Relaxed point defects in Ag3InF6 (P21/c)

Each is one defect in a periodic cell, named by the atoms that it adds and removes. Nearby atoms may have rearranged, and its site needn't be the most stable one. Unless it was free, the lattice is the bulk crystal's, which may come from another functional.

One interstitial H atom (Ag24F48HIn8, charge +1), relaxed in r2SCAN:
81
Lattice="-5.3153 6.2666 7.9678 5.3153 6.2666 -7.9678 -11.532 0 -0.4885" pbc="T T T"
Ag 2.334 5.952 -7.07
F -5.47 6.537 -6.392
Ag -3.033 5.885 -6.126
F 0.336 6.637 -6.024
F -6.921 4.317 -4.837
F -8.022 6.965 -4.845
F -1.995 7.287 -4.491
In -6.036 6.142 -4.449
F -0.826 4.469 -4.321
Ag -3.181 9.356 -4.192
F -5.422 8.106 -4.126
H 2.674 6.285 -4.015
In -0.152 6.416 -4.02
Ag 2.516 3.153 -3.942
F -4.202 5.274 -3.934
F 1.835 5.595 -3.671
F 0.725 8.255 -3.671
F -6.577 5.893 -2.461
Ag -5.605 9.73 -2.368
F -7.863 2.531 -2.279
Ag -3.113 6.658 -2.294
Ag -5.639 3.591 -2.248
F -7.883 8.911 -2.178
F -0.66 6.061 -2.054
F -2.213 2.664 -1.989
Ag 0.066 3.587 -2.048
F -2.097 8.852 -2.046
Ag 0.135 9.844 -1.969
Ag -8.546 6.606 -1.368
F -9.644 4.615 -1.305
F -9.616 11.215 -1.196
F -10.384 1.943 -0.904
F -3.857 4.904 -0.914
F -3.935 10.863 -0.944
F -4.585 8.109 -0.777
F -10.267 8.43 -0.775
F -4.55 2.146 -0.434
In -8.662 2.987 -0.404
Ag -11.357 6.309 -0.327
In -8.601 9.638 -0.338
In -2.827 3.291 -0.094
Ag -5.802 6.177 -0.087
In -2.92 9.194 -0.15
F -6.957 4.146 -0.025
F -1.06 4.292 0.323
F -1.235 10.37 0.289
F -6.936 10.728 0.272
F -7.645 1.395 0.463
F -7.597 7.983 0.501
F -1.932 7.559 0.629
F -1.84 1.651 0.78
F -9.332 3.632 1.468
Ag -11.656 8.956 1.46
F -9.442 10.009 1.542
Ag -11.592 2.71 1.562
Ag -8.247 5.834 1.59
F -3.619 9.875 1.709
Ag -5.832 2.713 1.774
F -3.575 3.736 1.802
F -10.415 6.795 1.807
Ag -5.924 9.112 1.913
F -4.88 6.842 1.969
Ag -2.579 5.877 2.147
F -12.233 4.632 2.876
F -6.609 4.595 2.988
F -12.907 7.436 3.104
F -7.403 7.306 3.391
Ag -14.028 3.158 3.523
In -11.242 6.302 3.662
Ag -8.376 9.44 3.673
In -5.655 6.257 3.823
F -9.558 5.176 4.157
F -3.939 5.172 4.317
F -10.261 7.933 4.524
F -4.688 7.982 4.511
Ag -14.341 6.729 5.299
F -12.083 5.708 5.484
F -6.402 5.762 5.709
Ag -8.591 6.707 5.87
Ag -11.06 6.408 7.496
Ag -5.459 6.224 7.855

One interstitial H atom (Ag24F48HIn8, charge -1), loosely relaxed in r2SCAN:
81
Lattice="-5.3153 6.2666 7.9678 5.3153 6.2666 -7.9678 -11.532 0 -0.4885" pbc="T T T"
Ag -0.552 6.222 -7.926
Ag -3.003 5.827 -6.275
F -5.28 6.947 -6.27
F 0.771 6.67 -6.08
Ag 2.995 5.803 -5.998
F -6.82 4.623 -5.098
F -1.12 4.673 -4.897
F -7.663 7.341 -4.758
F -1.762 7.437 -4.773
In -5.873 6.355 -4.363
In -0.047 6.35 -4.195
F -4.104 5.277 -4.072
F 1.588 5.128 -3.708
F 0.964 8.075 -3.583
F -4.81 7.925 -3.504
Ag -8.914 6.694 -2.562
F -8.162 2.737 -2.356
F -6.563 5.868 -2.449
Ag -5.839 3.599 -2.332
Ag -0.028 3.583 -2.314
F -0.737 6.079 -2.279
F -8.153 8.967 -2.325
F -2.424 2.473 -2.172
Ag -3.052 6.615 -2.245
Ag -5.77 9.722 -2.12
F -2.18 8.95 -2.03
Ag 0.125 9.712 -2.038
F -9.662 4.967 -1.149
F -4.062 4.835 -1.015
F -9.752 11.053 -1.026
F -10.646 2.252 -0.8
F -10.51 8.16 -0.776
F -3.986 10.977 -0.792
F -4.796 2.062 -0.627
F -1.324 4.21 -0.467
F -4.635 8.229 -0.547
Ag -11.555 0.064 -0.446
In -8.83 3.19 -0.443
In -8.806 9.303 -0.384
In -3.058 3.148 -0.26
Ag -11.529 6.026 -0.052
In -2.91 9.334 -0.116
F -7.05 4.188 0.017
Ag -5.768 6.199 0.02
F -7.056 10.378 0.072
F -7.951 1.393 0.169
F -7.737 7.649 0.303
F -1.215 10.465 0.38
F -1.979 1.554 0.593
F -1.926 7.707 0.664
Ag -11.839 3.154 1.278
H -12.3 4.945 1.383
F -9.42 3.657 1.504
F -9.465 9.826 1.519
Ag -6.042 2.632 1.6
F -3.874 3.591 1.604
Ag -11.722 8.858 1.566
Ag -5.921 8.938 1.691
Ag -8.187 5.796 1.801
F -3.689 9.812 1.771
Ag -2.359 5.649 2.043
F -10.364 6.843 1.968
F -4.449 6.579 2.086
Ag -13.939 3.271 3.15
F -6.421 4.56 3.133
F -6.955 7.404 3.226
F -12.942 7.177 3.35
Ag -8.382 9.361 3.604
Ag -8.448 3.2 3.713
F -11.687 4.254 3.7
In -11.12 6.257 3.833
Ag -2.543 9.293 3.784
In -5.401 6.201 3.922
F -9.217 5.431 4.175
F -10.328 8.102 4.405
F -3.77 5.061 4.539
F -4.437 7.9 4.677
Ag -14.22 6.636 5.648
F -6.205 5.771 5.797
F -11.856 6.034 5.782
Ag -8.497 6.593 6.103

One interstitial H atom (Ag24F48HIn8, atomic moments summing to 0.9 μB), relaxed in r2SCAN:
81
Lattice="-5.3153 6.2666 7.9678 5.3153 6.2666 -7.9678 -11.532 0 -0.4885" pbc="T T T"
Ag -0.569 6.207 -7.917
Ag -2.994 5.845 -6.268
F -5.301 6.982 -6.278
F 0.783 6.669 -6.075
Ag 2.995 5.818 -6.015
F -6.845 4.652 -5.086
F -1.124 4.671 -4.899
F -7.661 7.373 -4.771
F -1.728 7.466 -4.787
In -5.872 6.374 -4.366
In -0.054 6.333 -4.186
F -4.101 5.299 -4.086
F 1.578 5.118 -3.684
F 0.944 8.057 -3.552
F -4.826 7.977 -3.542
F -6.555 5.89 -2.451
Ag -8.905 6.676 -2.547
F -8.156 2.71 -2.355
Ag -5.843 3.619 -2.329
Ag -0.003 3.591 -2.286
F -0.764 6.039 -2.276
Ag -3.068 6.632 -2.269
F -8.121 8.959 -2.318
F -2.37 2.429 -2.157
Ag -5.774 9.74 -2.174
F -2.167 8.92 -2.004
Ag 0.119 9.697 -2.033
F -9.659 4.975 -1.1
F -9.779 11.026 -1.053
F -4.028 4.826 -1.023
F -10.661 2.291 -0.758
F -10.511 8.128 -0.757
F -3.982 10.954 -0.81
F -4.778 2.046 -0.6
F -4.634 8.219 -0.561
Ag -11.565 0.078 -0.433
In -8.814 3.184 -0.434
F -1.3 4.239 -0.409
In -8.813 9.295 -0.386
In -3.039 3.136 -0.296
In -2.911 9.299 -0.099
F -7.021 4.159 0.03
Ag -11.533 6.011 -0.041
Ag -5.783 6.208 0.008
F -7.052 10.363 0.041
F -7.961 1.379 0.17
F -7.768 7.631 0.314
F -1.238 10.458 0.4
F -1.903 1.678 0.704
F -1.9 7.666 0.715
H -12.38 4.953 1.269
Ag -11.8 3.168 1.353
F -9.452 3.686 1.504
F -9.46 9.833 1.521
Ag -5.954 2.65 1.605
F -3.75 3.685 1.603
Ag -11.714 8.923 1.604
Ag -5.938 8.931 1.677
Ag -8.191 5.803 1.803
F -3.693 9.76 1.783
F -10.466 6.768 1.902
Ag -2.395 5.658 2.05
F -4.462 6.58 2.082
F -6.409 4.555 3.127
Ag -13.992 3.218 3.206
F -6.965 7.398 3.239
F -12.987 7.08 3.256
F -11.723 4.278 3.572
Ag -8.359 9.382 3.608
Ag -8.406 3.217 3.721
In -11.132 6.284 3.84
Ag -2.546 9.284 3.794
In -5.402 6.206 3.925
F -9.245 5.448 4.152
F -10.389 8.162 4.319
F -3.729 5.069 4.458
F -4.441 7.891 4.705
Ag -14.257 6.625 5.675
F -6.169 5.747 5.809
F -11.883 6.001 5.757
Ag -8.453 6.543 6.123
